Relaxed surfaces of Cd2N9B9 (P2/m)

Miller indices refer to the conventional cell with roughly a = 4.3 Å, b = 7.5 Å, c = 27.6 Å, beta = 88.6°. A slab's termination, or an adsorbate's site, needn't be the most stable one. Unless it was free, the lattice is the bulk crystal's, which may come from another functional.

A (001) slab (36 B, 8 Cd and 36 N atoms), relaxed in r2SCAN with the first 40 atoms held:
80
Lattice="4.3336 0 0 0 7.4953 0 0 0 38.6613" pbc="T T F"
B 2.506 0 14.15
N 3.95 0 14.15
B 0.339 1.249 14.149
N 1.783 1.249 14.15
B 2.506 2.498 14.149
N 3.95 2.498 14.149
B 0.339 3.748 14.149
N 1.783 3.748 14.149
B 2.506 4.997 14.149
N 3.95 4.997 14.149
B 0.339 6.246 14.149
N 1.783 6.246 14.15
N 1.057 0 17.63
B 2.501 0 17.63
B 0.335 1.249 17.629
N 3.224 1.249 17.629
N 1.057 2.498 17.628
B 2.501 2.498 17.628
B 0.335 3.748 17.628
N 3.224 3.748 17.627
N 1.057 4.997 17.628
B 2.501 4.997 17.628
B 0.335 6.246 17.629
N 3.224 6.246 17.629
B 2.504 0 21.122
N 3.949 0 21.123
B 0.338 1.25 21.118
N 1.782 1.249 21.117
B 2.505 2.499 21.11
N 3.949 2.499 21.107
B 0.338 3.748 21.106
N 1.782 3.748 21.101
B 2.505 4.996 21.11
N 3.949 4.997 21.107
B 0.338 6.246 21.118
N 1.782 6.246 21.117
Cd 3.926 0 24.905
Cd 1.759 1.873 24.908
Cd 3.926 3.748 24.911
Cd 1.759 5.622 24.908
B 2.501 0 7.191
N 3.945 0 7.189
B 0.334 1.249 7.191
N 1.778 1.249 7.19
B 2.501 2.498 7.192
N 3.945 2.498 7.191
B 0.334 3.748 7.192
N 1.778 3.748 7.191
B 2.501 4.997 7.192
N 3.945 4.997 7.191
B 0.334 6.246 7.191
N 1.778 6.246 7.19
N 1.06 0 10.67
B 2.504 0 10.67
B 0.337 1.249 10.67
N 3.227 1.249 10.67
N 1.06 2.498 10.67
B 2.504 2.498 10.67
B 0.337 3.748 10.67
N 3.227 3.748 10.67
N 1.06 4.997 10.67
B 2.504 4.997 10.67
B 0.337 6.246 10.67
N 3.227 6.246 10.67
Cd 1.763 0 27.676
Cd 3.93 1.873 27.673
Cd 1.763 3.748 27.67
Cd 3.93 5.623 27.673
N 1.73 0 31.453
B 3.174 0 31.452
B 1.007 1.25 31.456
N 3.896 1.249 31.458
N 1.729 2.499 31.469
B 3.173 2.499 31.464
B 1.006 3.748 31.468
N 3.896 3.748 31.474
N 1.729 4.997 31.469
B 3.173 4.996 31.464
B 1.007 6.246 31.456
N 3.896 6.246 31.458
